Relaxed crystal structures

Zr3TaFe8 (P3m1), relaxed in r2SCAN:
{"group": "P3m1", "cell": {"a": 4.988, "c": 8.14}, "sites": [["Ta", "1a", 0, 0, 0], ["Zr", "1a", 0, 0, 0.3753], ["Zr", "1b", "1/3", "2/3", 0.5016], ["Zr", "1b", "1/3", "2/3", 0.8826], ["Fe", "1c", "2/3", "1/3", 0.4411], ["Fe", "1c", "2/3", "1/3", 0.9414], ["Fe", "3d", 0.4992, 0.5008, 0.1874], ["Fe", "3d", 0.8345, 0.1655, 0.6943]]}
